Relaxed surfaces of Y3C2 (Fddd)

Miller indices refer to the conventional cell with roughly a = 10.2 Å, b = 7.2 Å, c = 21.6 Å. A slab's termination, or an adsorbate's site, needn't be the most stable one. Unless it was free, the lattice is the bulk crystal's, which may come from another functional.

A (115) slab (24 C and 36 Y atoms, net moment 3.3 μB), relaxed in r2SCAN+rVV10:
60
Lattice="6.2949 0 0 2.1646 18.3811 0 0 0 25.5224" pbc="T T F"
Y 5.906 14.079 7.865
Y 7.106 17.34 7.917
Y 4.072 7.249 8.455
Y 5.19 10.619 8.452
Y 2.848 3.202 8.617
C 5.292 16.152 8.696
C 4.344 12.806 8.937
C 3.328 9.284 9.177
Y 3.197 15.061 9.289
Y 4.142 18.375 9.323
C 2.609 5.456 9.423
C 3.958 5.141 9.529
Y 2.253 11.551 9.71
C 1.06 2.382 9.782
C 2.051 17.286 9.877
Y 1.253 8.282 10.022
Y 6.501 4.62 10.143
C 6.411 10.391 10.463
Y 5.28 1.119 10.637
Y 6.315 16.197 10.952
Y 5.229 12.55 11.194
Y 4.183 9.3 11.423
C 5.252 18.343 11.485
Y 3.118 5.754 11.877
Y 1.927 2.179 11.98
C 3.196 11.467 12.022
C 2.141 7.993 12.246
Y 3.07 17.231 12.307
C 1.066 4.577 12.539
Y 7.42 10.336 12.716
Y 2.102 13.654 12.806
C 6.292 1.032 12.983
Y 6.452 6.759 13.215
C 7.38 15.997 13.277
Y 5.43 3.43 13.542
C 6.326 12.523 13.5
Y 6.404 18.236 13.646
C 4.27 5.647 14.038
Y 5.339 14.69 14.099
Y 4.292 11.441 14.329
Y 3.207 7.793 14.57
Y 2.077 4.49 14.885
C 3.111 13.599 15.06
Y 0.857 0.989 15.38
Y 1.974 15.708 15.501
C 1.176 6.704 15.645
C 6.297 3.227 15.74
Y 7.268 12.439 15.812
C 3.399 0.468 15.993
C 4.748 0.153 16.099
Y 5.38 5.615 16.2
Y 6.325 8.93 16.233
C 6.193 14.707 16.346
C 5.178 11.184 16.586
C 4.229 7.838 16.826
Y 4.509 2.407 16.905
Y 4.332 13.371 17.07
Y 5.45 16.741 17.067
Y 2.416 6.65 17.605
Y 3.616 9.911 17.657

A (100) slab (16 C and 24 Y atoms, net moment 7.7 μB), relaxed in r2SCAN+rVV10:
40
Lattice="7.2457 0 0 -3.6228 10.8823 0 0 0 23.2947" pbc="T T F"
Y 0.168 1.647 7.643
Y 3.454 9.235 7.643
Y 3.528 1.693 7.92
C 1.786 3.61 7.904
Y 0.208 5.411 7.88
Y 3.415 5.472 7.88
C 1.837 7.272 7.904
Y 0.095 9.189 7.92
C 5.488 0.06 7.967
C -1.866 10.823 7.967
Y 1.892 3.697 10.25
Y 1.731 7.185 10.25
C -0.006 5.425 10.29
C 3.629 5.458 10.29
Y 5.296 0.013 10.381
C 3.615 1.809 10.38
C 0.008 9.074 10.38
Y -1.673 10.869 10.381
Y 5.352 3.718 10.48
Y -1.729 7.164 10.48
Y 3.705 1.723 12.814
Y -0.083 9.159 12.814
C 5.442 3.633 12.915
Y 3.761 5.428 12.913
Y -0.138 5.455 12.913
C -1.819 7.25 12.915
C 1.818 0.016 13.005
Y -0.08 1.744 13.045
Y 3.703 9.139 13.045
C 1.805 10.866 13.005
C 3.569 5.381 15.328
C 0.054 5.501 15.328
Y 1.604 0.031 15.415
C 0.026 1.831 15.391
Y 5.529 3.748 15.375
Y -1.906 7.134 15.375
C 3.597 9.051 15.391
Y 2.019 10.852 15.415
Y 1.643 3.794 15.652
Y 1.98 7.088 15.652

A (013) slab (32 C and 48 Y atoms, net moment 15.5 μB), relaxed in r2SCAN+rVV10:
80
Lattice="10.2957 0 0 0 15.3802 0 0 0 23.2526" pbc="T T F"
Y 7.675 1.434 7.639
Y 5.363 3.824 7.633
Y 0.047 9.124 7.639
Y 2.359 11.514 7.633
Y 2.565 1.131 7.857
C 10.208 1.244 7.904
C 5.167 1.313 7.925
Y 10.096 3.619 7.89
C 7.696 3.787 7.93
C 5.124 6.33 7.937
Y 7.57 6.409 7.895
Y 2.737 6.565 7.912
Y 5.156 8.821 7.857
C 7.809 8.934 7.904
C 2.555 9.003 7.925
Y 7.921 11.31 7.89
C 0.025 11.477 7.93
C 2.598 14.021 7.937
Y 0.152 14.099 7.895
Y 4.984 14.256 7.912
Y 0.117 1.229 10.24
Y 7.605 8.919 10.24
Y 5.007 1.174 10.343
C 2.568 1.272 10.33
C 0 3.852 10.309
C 2.549 6.386 10.316
Y 5.158 6.488 10.279
Y 2.715 8.864 10.343
C 5.154 8.962 10.33
C 7.722 11.542 10.309
C 5.173 14.076 10.316
Y 2.564 14.178 10.279
Y 7.835 3.965 10.381
Y 10.283 6.313 10.434
C 7.731 6.406 10.365
Y 10.183 11.655 10.381
Y 7.734 14.003 10.434
C 10.287 14.096 10.365
Y 2.43 3.838 10.474
Y 5.291 11.528 10.474
Y 10.283 3.927 12.819
Y 2.43 6.403 12.779
Y 7.734 11.618 12.819
Y 5.291 14.093 12.779
C 5.154 1.279 12.922
Y 2.715 1.377 12.91
C 7.731 3.834 12.887
C 2.549 3.855 12.936
Y 7.835 6.276 12.871
C 0 6.388 12.944
C 2.568 8.969 12.922
Y 5.007 9.067 12.91
C 5.173 11.545 12.936
C 10.287 11.524 12.887
Y 10.183 13.966 12.871
C 7.722 14.079 12.944
Y 7.605 1.321 13.013
Y 5.158 3.752 12.973
Y 0.117 9.011 13.013
Y 2.564 11.442 12.973
C 2.555 1.238 15.327
C 7.809 1.307 15.349
Y 2.737 3.675 15.341
C 5.124 3.91 15.316
C 7.696 6.454 15.323
C 5.167 8.928 15.327
C 10.208 8.997 15.349
Y 4.984 11.365 15.341
C 2.598 11.6 15.316
C 0.025 14.144 15.323
Y 5.156 1.42 15.396
Y 7.57 3.831 15.357
Y 10.096 6.621 15.363
Y 2.565 9.11 15.396
Y 0.152 11.521 15.357
Y 7.921 14.311 15.363
Y 0.047 1.116 15.613
Y 5.363 6.417 15.62
Y 7.675 8.806 15.613
Y 2.359 14.107 15.62

A (001) slab (8 C and 12 Y atoms, net moment 3.7 μB), relaxed in r2SCAN+rVV10:
20
Lattice="6.2949 0 0 -2.1248 5.9254 0 0 0 24.3637" pbc="T T F"
Y 4.386 1.343 7.817
Y -0.216 4.583 7.817
C 0 0 7.97
C 3.147 0 9.355
C -1.062 2.963 9.366
Y 0.975 1.433 9.469
Y 3.195 4.493 9.469
Y 4.267 1.312 11.17
Y -0.097 4.613 11.17
C 0 0 11.384
C 3.147 0 12.98
Y 1.12 1.312 13.194
Y 3.05 4.613 13.194
Y 4.123 1.433 14.895
Y 0.047 4.493 14.895
C 0 0 15.008
C 2.085 2.963 14.998
C 3.147 0 16.394
Y 1.238 1.343 16.547
Y 2.932 4.583 16.547

A (110) slab (32 C and 48 Y atoms, net moment 13.8 μB), relaxed in r2SCAN+rVV10:
80
Lattice="6.2949 0 0 0 21.7646 0 0 0 27.1712" pbc="T T F"
Y 0.683 1.715 7.839
Y 3.83 14.608 7.839
Y 6.149 5.35 7.895
Y 3.219 7.274 7.916
Y 0.072 9.049 7.916
Y 3.001 10.974 7.895
C 1.087 7.147 8.994
C 4.234 9.177 8.994
C 0.832 3.589 9.118
C 3.98 12.735 9.118
C 4.288 5.689 9.269
C 1.14 10.635 9.269
C 0.957 0.19 9.402
C 4.104 16.133 9.402
Y 2.065 5.324 10.356
Y 5.212 10.999 10.356
Y 5.445 7.206 10.6
Y 2.298 9.118 10.6
Y 5.298 0.095 10.691
Y 1.973 1.77 10.74
Y 5.372 3.743 10.686
Y 2.224 12.58 10.686
Y 5.12 14.553 10.74
Y 2.15 16.228 10.691
Y 5.102 17.955 10.68
Y 1.955 20.133 10.68
C 3.081 18.138 11.987
C 6.229 19.95 11.987
C 3.087 0.013 12.088
C 0.08 5.496 12.104
C 3.227 10.827 12.104
C 6.234 16.31 12.088
C 6.271 1.839 12.161
C 3.123 14.484 12.161
Y 1.05 18.04 13.348
Y 4.197 20.048 13.348
Y 4.068 16.36 13.436
Y 0.921 21.728 13.436
Y 4.329 1.709 13.566
Y 0.904 3.732 13.605
Y 4.051 12.591 13.605
Y 1.181 14.615 13.566
Y 4.312 5.477 13.735
Y 1.164 10.846 13.735
Y 1.036 7.158 13.823
Y 4.183 9.166 13.823
C 5.257 3.602 15.01
C 2.109 12.721 15.01
C 2.146 5.428 15.083
C 5.293 10.896 15.083
C 2.005 16.379 15.067
C 5.152 21.709 15.067
C 5.299 7.256 15.184
C 2.151 9.068 15.184
Y 3.26 3.671 16.431
Y 0.112 12.653 16.431
Y 6.156 1.698 16.485
Y 6.23 5.346 16.48
Y 3.278 7.073 16.491
Y 0.13 9.251 16.491
Y 3.082 10.978 16.48
Y 3.008 14.625 16.485
Y 2.935 18.088 16.571
Y 6.082 20 16.571
Y 3.168 0.117 16.815
Y 0.02 16.206 16.815
C 4.275 5.251 17.769
C 1.128 11.073 17.769
C 4.092 16.571 17.902
C 0.945 21.517 17.902
C 4.4 1.852 18.053
C 1.253 14.471 18.053
C 0.998 18.029 18.178
C 4.146 20.059 18.178
Y 5.378 0.092 19.276
Y 4.55 3.726 19.333
Y 1.403 12.598 19.333
Y 2.231 16.232 19.276
Y 5.161 18.156 19.255
Y 2.013 19.932 19.255

A (311) slab (32 C and 48 Y atoms, net moment 11 μB), relaxed in r2SCAN+rVV10:
80
Lattice="11.4695 0 0 3.433 11.5256 0 0 0 27.5518" pbc="T T F"
Y 10.662 8.409 7.749
Y 2.546 0.906 8.166
Y 2.806 7.58 8.229
Y 6.549 6.334 8.492
C 8.694 7.414 8.49
C 12.084 6.698 8.651
Y 6.12 0.351 8.913
Y 9.734 5.507 9.013
C 0.626 0.229 9.072
C 4.111 5.849 9.123
C 7.386 11.076 9.35
Y 13.297 10.849 9.399
Y 1.835 4.835 9.563
C 10.792 9.95 9.608
C 7.498 4.611 9.713
Y 5.092 9.907 9.966
Y 5.259 3.719 10.14
Y 8.548 9.03 10.215
C 2.813 8.818 10.285
Y 8.482 2.598 10.725
Y 12.11 7.791 10.749
C 6.287 1.534 10.985
Y 0.541 1.428 11.084
Y 3.927 6.732 11.307
C 9.722 0.509 11.548
Y 4.026 0.413 11.558
C 1.721 5.764 11.808
Y 7.42 5.671 11.905
Y 10.806 11.066 11.863
C 5.145 10.96 12.144
C 5.157 4.705 12.369
Y 14.341 10.129 12.542
Y 10.967 4.695 12.551
C 8.654 10.01 12.63
C 8.586 3.681 12.901
Y 2.794 3.881 12.957
Y 6.354 2.812 13.306
Y 6.447 9.081 13.27
C 12.068 2.683 13.423
Y 9.87 1.627 13.734
Y 9.623 7.973 13.817
C 7.425 6.917 14.129
Y 13.139 6.788 14.245
Y 1.577 0.519 14.282
Y 5.229 5.719 14.595
C 10.907 5.918 14.65
C 14.272 11.115 14.922
Y 8.526 4.905 15.001
Y 8.585 10.996 15.01
C 2.867 4.895 15.183
C 6.311 10.165 15.408
Y 12.073 3.929 15.647
C 6.303 3.836 15.744
Y 12.12 10.06 15.689
C 9.771 9.091 16.004
Y 3.997 9.187 15.994
Y 4.096 2.868 16.245
Y 7.482 8.172 16.467
C 13.206 8.066 16.567
Y 7.382 1.809 16.803
Y 11.011 7.001 16.827
Y 10.945 0.57 17.336
C 5.21 0.782 17.267
Y 2.765 5.88 17.412
Y 6.365 11.219 17.586
C 11.995 4.989 17.839
C 12.134 11.175 17.944
Y 6.188 4.764 17.989
C 4.071 10.049 18.202
Y 9.629 10.276 18.152
C 3.913 3.751 18.429
Y 9.759 4.093 18.539
C 7.397 9.371 18.479
Y 13.373 9.249 18.639
C 7.409 2.902 18.901
C 10.799 2.186 19.062
Y 1.474 3.266 19.06
Y 5.217 2.02 19.322
Y 5.478 8.694 19.386
Y 8.831 1.19 19.803

A (014) slab (40 C and 60 Y atoms, net moment 19.1 μB), relaxed in r2SCAN+rVV10:
100
Lattice="10.2957 0 0 5.1479 18.1225 0 0 0 25.8108" pbc="T T F"
Y 5.39 12.617 7.727
Y 10.037 12.657 7.74
C 7.718 12.733 7.877
Y 12.814 15.096 7.959
C 5.016 14.907 8.2
Y 7.732 14.966 8.167
C 10.323 15.003 8.238
Y 10.523 17.466 8.24
Y 4.935 17.235 8.508
C 12.851 17.39 8.556
C 5.119 1.744 8.904
Y 7.57 1.816 8.872
Y 2.734 1.941 8.907
Y 10.334 4.494 8.977
Y 5.145 4.193 9.155
C 2.551 4.343 9.245
C 7.824 4.287 9.222
Y 2.351 6.856 9.264
Y 7.925 6.639 9.515
C 10.315 6.788 9.573
C 12.893 9.253 9.932
Y 10.451 9.36 9.905
Y 4.992 9.454 9.924
C 5.132 11.87 10.031
C 10.317 11.921 10.039
Y 12.884 11.77 10.136
Y 7.701 12.058 10.068
Y 5.264 14.488 10.5
Y 10.149 14.389 10.571
C 7.703 14.547 10.691
C 5.14 17.059 10.92
Y 12.972 17.157 11.002
Y 7.582 17.024 11.1
Y 5.155 1.553 11.242
C 2.545 1.441 11.272
C 7.722 1.449 11.338
Y 10.277 1.36 11.379
Y 7.604 3.958 11.533
Y 2.71 3.891 11.624
C 5.15 3.992 11.622
C 7.73 6.529 11.949
Y 10.188 6.631 12.028
Y 5.289 6.487 12.106
C 5.174 9.039 12.271
C 10.284 9.099 12.329
Y 12.861 9.145 12.272
Y 7.74 8.937 12.407
Y 10.451 11.607 12.516
Y 5.003 11.47 12.643
C 12.874 11.621 12.65
C 10.291 14.115 13.161
Y 7.867 14.265 13.168
Y 12.714 14.128 13.295
Y 5.13 16.798 13.404
Y 10.304 16.59 13.539
C 12.881 16.636 13.481
C 7.696 16.696 13.54
Y 2.433 1.126 13.705
Y 7.83 0.982 13.783
C 10.287 1.084 13.862
C 2.572 3.621 14.188
Y 5.011 3.722 14.187
Y 10.413 3.654 14.278
Y 7.74 6.252 14.432
C 5.177 6.171 14.539
C 10.295 6.164 14.473
Y 2.567 6.06 14.569
Y 5.288 8.711 14.71
Y 10.194 8.578 14.809
C 7.73 8.676 14.89
C 5.166 11.189 15.12
Y 13.016 11.346 15.24
Y 7.605 11.247 15.311
Y 5.169 13.678 15.742
Y 10.282 13.965 15.675
C 12.848 13.815 15.772
C 7.738 13.865 15.78
Y 7.878 16.282 15.886
Y 12.715 16.375 15.906
C 10.273 16.483 15.878
C 7.702 0.825 16.238
Y 10.093 0.974 16.296
Y 5.371 0.757 16.547
C 5.17 3.27 16.566
C 10.194 3.326 16.589
Y 2.577 3.42 16.656
Y 7.684 3.119 16.834
Y 4.988 5.672 16.904
Y 10.447 5.796 16.939
C 2.602 5.869 16.907
C 10.315 8.345 17.255
Y 7.934 8.5 17.303
Y 12.643 8.27 17.57
C 12.842 10.733 17.572
Y 5.138 10.769 17.644
C 7.854 10.828 17.611
Y 10.351 10.639 17.852
C 5.151 13.003 17.934
Y 7.48 13.118 18.084
Y 13.129 13.078 18.071

A (111) slab (16 C and 24 Y atoms, net moment 3.8 μB), relaxed in r2SCAN+rVV10 with the first 14 atoms held:
40
Lattice="6.2949 0 0 -2.085 11.2784 0 0 0 26.616" pbc="T T F"
Y 2.168 9.276 11.235
Y -1.124 10.92 11.716
C 0 5.277 11.834
Y 4.35 1.265 12.267
Y 0.883 3.207 12.816
C 3.147 10.473 13.249
Y 4.271 4.831 13.367
Y 0.979 6.474 13.847
C 5.232 2.724 14.21
Y 4.126 8.421 14.378
C 2.085 4.444 14.678
Y 1.124 10.081 14.797
Y 6.115 0.481 15.145
C -1.062 6.219 15.161
Y -0.028 6.083 7.766
Y 3.205 8.009 8.247
Y -0.007 9.785 8.682
C 0.905 4.253 8.814
Y 5.197 0.351 9.132
C 4.341 6.173 9.064
C 1.105 7.754 9.314
Y 1.84 2.152 9.413
C 4.18 9.589 9.808
Y 5.295 3.975 10.044
C 1.033 11.231 10.248
Y 2.073 5.569 10.253
C -0.038 1.65 10.786
Y -0.901 7.293 10.792
Y 3.237 2.421 15.574
C 2.122 7.953 15.629
Y -0.079 4.071 15.978
C -1.047 9.804 16.016
Y 3.236 5.713 16.425
C 4.173 0.318 16.66
Y 0.063 7.73 16.923
C 4.303 3.646 17.237
Y 2.998 9.406 17.502
Y -0.01 10.993 17.842
Y 4.847 1.812 18.336
C 0.973 9.141 18.457

A (211) slab (40 C and 60 Y atoms, net moment 9.5 μB), relaxed in r2SCAN+rVV10:
100
Lattice="11.4695 0 0 4.5774 17.177 0 0 0 25.6123" pbc="T T F"
Y 0.464 1.159 7.933
Y 7.163 5.255 7.932
C 8.295 9.761 8.035
Y 3.827 0.275 8.302
Y 13.236 12.934 8.297
Y 6.312 8.931 8.419
Y 10.749 4.58 8.555
C 9.935 0.261 8.746
Y 12.458 16.529 8.684
C 5.22 4.391 8.808
Y 9.547 8.121 9.019
Y 5.064 12.211 9
Y 2.925 3.854 9.081
C 8.563 3.88 9.194
C 6.412 16.849 9.189
C 5.841 0.253 9.636
C 12.008 2.897 9.623
C 7.335 7.074 9.62
Y 8.566 11.391 9.58
C 14.361 11.716 9.704
Y 6.428 2.755 9.849
Y 13.231 7.116 9.806
C 9.865 16.184 9.794
Y 15.653 15.859 9.899
C 10.986 6.279 10.179
C 6.145 10.605 10.255
Y 9.827 1.895 10.366
Y 5.19 6.045 10.43
Y 12.029 10.604 10.526
Y 7.623 15.066 10.511
C 2.828 5.346 11.017
Y 8.473 5.377 10.972
C 9.748 9.662 10.968
Y 3.904 9.844 11.029
Y 1.631 1.007 11.162
Y 10.823 14.054 11.216
Y 7.483 8.896 11.544
Y 12.072 4.56 11.629
C 13.175 8.735 11.574
C 8.621 13.104 11.683
Y 14.27 12.981 11.875
Y 5.145 0.169 12.032
C 10.949 0.166 11.964
C 6.374 4.401 12.003
Y 10.965 7.771 12.15
Y 6.343 12.003 12.261
C 12.007 12.134 12.417
C 7.498 16.448 12.507
Y 4.174 3.661 12.585
Y 13.293 16.428 12.745
Y 9.633 11.214 12.867
Y 2.705 6.804 13.027
C 3.958 11.194 13.105
C 10.919 15.509 13.195
Y 5.114 15.64 13.351
Y 7.383 2.694 13.462
C 11.974 6.064 13.609
C 7.4 10.3 13.648
Y 13.203 10.296 13.58
Y 8.656 14.662 13.737
C 14.305 14.539 13.929
C 5.174 1.731 14.039
Y 6.277 5.906 13.983
Y 10.865 1.57 14.069
Y 5.248 9.458 14.45
Y 12.103 13.588 14.396
Y 2.975 0.621 14.584
C 8.601 0.804 14.645
C 4.051 5.12 14.595
Y 9.876 5.089 14.64
Y 3.834 12.577 15.102
Y 10.897 17.038 15.087
Y 1.689 4.421 15.183
Y 8.521 8.57 15.246
C 7.363 4.186 15.433
C 5.311 17.038 15.357
Y 7.273 11.783 15.714
Y 5.118 3.35 15.807
Y 11.921 7.71 15.763
C 13.061 11.459 15.819
C 8.565 15.927 15.908
C 11.013 3.391 15.992
C 6.341 7.568 15.989
C 12.507 10.212 15.977
Y 14.36 16.251 16.032
C 9.785 6.585 16.418
C 5.044 10.793 16.423
Y 3.954 6.611 16.531
Y 8.802 2.345 16.594
Y 6.393 15.432 16.612
C 1.659 6.074 16.805
C 8.413 10.205 16.867
Y 10.468 11.113 16.929
Y 7.599 5.885 17.057
Y 0.567 1.535 17.193
Y 3.053 10.19 17.31
Y 9.69 14.709 17.316
C 10.053 0.704 17.577
Y 11.186 5.211 17.681
Y 6.416 9.307 17.679

A (311) slab (32 C and 48 Y atoms, net moment 7.6 μB), relaxed in r2SCAN+rVV10 with the first 30 atoms held:
80
Lattice="11.4695 0 0 3.433 11.5256 0 0 0 27.2176" pbc="T T F"
C 14.303 11.146 11.488
Y 8.53 4.901 11.576
Y 8.551 11.018 11.552
C 2.863 4.863 11.748
C 6.305 10.112 12.004
Y 12.086 3.957 12.2
Y 12.108 10.074 12.176
C 6.334 3.829 12.264
C 9.742 9.088 12.515
Y 3.939 9.248 12.588
Y 4.137 2.915 12.873
C 13.213 8.054 13.031
Y 7.496 8.182 12.968
Y 7.332 1.805 13.427
Y 11.016 7.018 13.396
C 5.136 0.77 13.791
Y 10.853 0.642 13.855
Y 2.742 5.909 13.95
Y 6.373 11.101 14.235
C 12.04 11.261 14.307
Y 6.262 4.867 14.623
C 12.015 4.995 14.559
Y 9.674 10.276 14.647
C 4.007 10.238 14.818
C 4.016 3.961 15.075
Y 9.819 3.923 15.246
C 7.478 9.204 15.334
Y 13.231 9.331 15.271
C 7.453 2.937 15.586
Y 1.65 3.097 15.659
Y 0.41 1.307 7.831
Y 3.754 6.174 7.793
Y 3.744 0.23 7.903
Y 11.199 10.843 8.294
C 9.839 0.203 8.375
Y 7.331 5.599 8.568
C 1.798 5.593 8.702
C 5.202 11.084 8.766
C 5.14 4.726 8.961
Y 10.981 4.707 9.084
C 5.754 0.179 9.23
C 8.692 10.389 9.203
Y 2.995 10.04 9.302
Y 2.785 3.692 9.527
C 8.517 3.827 9.507
C 11.953 2.61 9.835
Y 6.361 2.715 9.811
Y 6.436 9.073 9.779
Y 9.762 1.629 10.248
Y 9.671 7.935 10.368
C 7.469 6.965 10.603
Y 13.184 6.763 10.744
Y 1.576 0.564 10.932
Y 5.177 5.708 11.123
C 10.881 5.907 11.208
Y 5.228 8.266 15.901
Y 5.194 1.986 16.032
C 10.898 1.942 16.169
Y 8.513 7.205 16.432
Y 8.716 0.855 16.495
C 6.298 6.097 16.909
Y 12.073 5.974 16.983
Y 3.901 11.259 17.058
Y 4.09 4.966 17.258
C 9.82 5.061 17.506
C 13.159 10.341 17.46
Y 7.448 4.16 17.705
Y 7.338 10.16 17.717
C 1.749 3.927 17.854
C 5.082 9.135 18.075
Y 10.972 3.095 18.247
Y 10.904 9.481 18.154
C 5.106 2.977 18.342
C 8.516 8.238 18.535
C 11.931 7.559 18.728
Y 2.611 8.64 18.704
Y 2.961 2.422 19.017
Y 6.346 7.38 18.97
Y 9.951 6.561 19.426
Y 6.228 1.541 19.51

A (011) slab (24 C and 36 Y atoms, net moment 4.2 μB), relaxed in r2SCAN+rVV10 with the first 20 atoms held:
60
Lattice="10.2957 0 0 0 11.4695 0 0 0 24.6472" pbc="T T F"
Y 7.722 4.063 11.087
Y 5.148 9.798 11.087
C 0 3.991 11.212
C 5.148 4.045 11.23
C 2.574 9.726 11.212
C 7.722 9.78 11.23
Y 2.574 3.974 11.355
Y 0 9.708 11.355
Y 5.011 1.848 12.32
Y 7.858 7.583 12.32
C 2.574 1.728 12.368
C 0 7.462 12.368
Y 0.136 1.796 12.478
Y 2.437 7.53 12.478
Y 0.136 5.097 13.401
Y 2.437 10.831 13.401
C 2.574 5.165 13.512
C 0 10.899 13.512
Y 5.011 5.044 13.56
Y 7.858 10.778 13.56
Y 8.238 4.968 7.846
Y 4.631 10.702 7.846
Y 2.658 4.85 8.101
Y 10.212 10.585 8.101
C 0.377 4.871 8.17
C 2.196 10.606 8.17
Y 5.433 2.71 8.694
Y 7.437 8.445 8.694
C 7.778 2.957 8.987
C 5.092 8.692 8.987
Y 10.241 2.836 9.097
Y 2.629 8.571 9.097
C 5.104 0.566 9.775
C 7.766 6.301 9.775
Y 7.504 0.718 10.03
C 4.45 4.304 10.03
Y 5.366 6.453 10.03
C 8.42 10.038 10.03
Y 2.625 0.465 10.129
Y 10.244 6.2 10.129
Y 2.596 2.875 14.581
Y 10.274 8.61 14.581
Y 7.731 2.742 14.717
C 5.162 2.844 14.658
Y 5.139 8.477 14.717
C 7.708 8.579 14.658
C 0.028 2.814 14.782
C 2.546 8.549 14.782
C 7.732 0.446 15.636
Y 10.145 0.592 15.64
C 5.137 6.18 15.636
Y 2.724 6.327 15.64
Y 5.314 0.72 15.826
Y 7.556 6.455 15.826
C 7.786 4.257 16.469
C 5.084 9.992 16.469
Y 5.463 4.167 16.745
Y 7.407 9.902 16.745
Y 9.999 4.033 16.767
Y 2.87 9.768 16.767

A (211) slab (40 C and 60 Y atoms, net moment 11.3 μB), relaxed in r2SCAN+rVV10:
100
Lattice="11.4695 0 0 4.5774 17.177 0 0 0 27.5016" pbc="T T F"
Y 10.703 16.597 7.898
Y 5.088 2.986 8.576
Y 14.294 15.927 8.551
C 8.737 15.782 8.774
Y 8.472 2.093 9.117
Y 6.404 15.211 9.142
C 12.104 15.142 9.204
C 6.296 1.258 9.543
Y 7.283 5.476 9.706
Y 0.67 1.296 9.817
C 4.085 14.343 9.796
Y 9.912 14.235 9.896
C 1.516 5.593 10.039
C 8.32 9.829 10.017
C 9.821 0.453 10.237
Y 13.443 13.249 10.195
C 5.306 4.437 10.296
Y 10.937 4.733 10.395
Y 6.34 9.043 10.402
Y 4.088 0.191 10.455
C 8.564 3.775 10.819
Y 2.821 4.027 10.925
Y 9.618 8.202 10.987
Y 11.981 16.632 11.016
C 6.301 16.719 10.996
Y 5.019 12.388 11.058
C 7.365 7.102 11.501
C 12.044 2.815 11.635
Y 13.194 7.161 11.643
Y 6.403 2.905 11.687
Y 8.498 11.401 11.684
Y 15.565 15.897 11.669
C 14.339 11.809 11.885
C 9.842 15.762 11.883
Y 9.915 1.949 12.223
Y 5.205 6.038 12.228
C 10.795 6.317 12.254
C 6.197 10.582 12.303
Y 12.11 10.708 12.582
Y 7.587 14.937 12.59
Y 8.533 5.388 12.768
Y 1.622 0.969 13.038
C 2.936 5.388 13.031
C 9.785 9.688 12.968
Y 3.917 9.925 13.097
Y 10.798 13.984 13.371
Y 12.107 4.64 13.482
Y 7.519 8.821 13.513
C 13.23 8.792 13.633
C 6.352 4.423 13.717
C 10.853 0.206 13.785
C 8.551 13.013 13.868
Y 14.262 12.984 13.989
Y 9.675 17.166 14.019
Y 10.984 7.822 14.131
Y 6.395 11.88 14.405
Y 4.112 3.659 14.463
C 11.997 12.118 14.533
C 7.376 16.417 14.471
Y 13.249 16.417 14.734
Y 2.725 6.868 14.911
Y 9.672 11.097 14.92
C 4.115 11.224 15.198
C 10.987 15.488 15.248
Y 7.289 2.679 15.279
Y 5.107 15.767 15.273
C 11.939 6.043 15.619
C 7.443 9.997 15.617
Y 10.801 1.724 15.815
Y 6.217 5.909 15.833
Y 13.284 10.405 15.818
C 5.16 1.814 15.866
Y 8.587 14.644 15.858
C 14.416 14.703 16.001
Y 5.293 9.417 16.444
C 4.011 5.086 16.505
Y 9.8 5.173 16.485
Y 12.164 13.603 16.515
Y 2.914 0.601 16.577
C 8.64 0.854 16.683
Y 1.647 4.437 17.046
Y 3.972 12.762 17.099
Y 10.845 17.072 17.107
C 0.429 0.192 17.206
C 7.383 4.176 17.265
Y 8.338 8.557 17.306
C 13.461 11.976 17.484
C 8.796 16.212 17.463
Y 11.87 7.57 17.606
Y 5.064 3.332 17.684
C 6.228 7.462 17.706
Y 14.499 16.33 17.795
C 10.908 3.37 17.958
C 9.677 6.664 18.298
Y 8.733 2.536 18.385
Y 3.908 6.594 18.36
C 13.044 6.023 18.727
Y 0.647 1.643 18.925
Y 7.488 5.878 18.951
Y 11.079 5.208 19.603
